Relaxed crystal structures

CuInTe2 (I-42d), relaxed in r2SCANh:
{"group": "I-42d", "cell": {"a": 6.226, "c": 12.468}, "sites": [["Cu", "4a", 0, 0, 0], ["In", "4b", 0, 0, 0.5], ["Te", "8d", 0.2193, 0.25, 0.125]]}
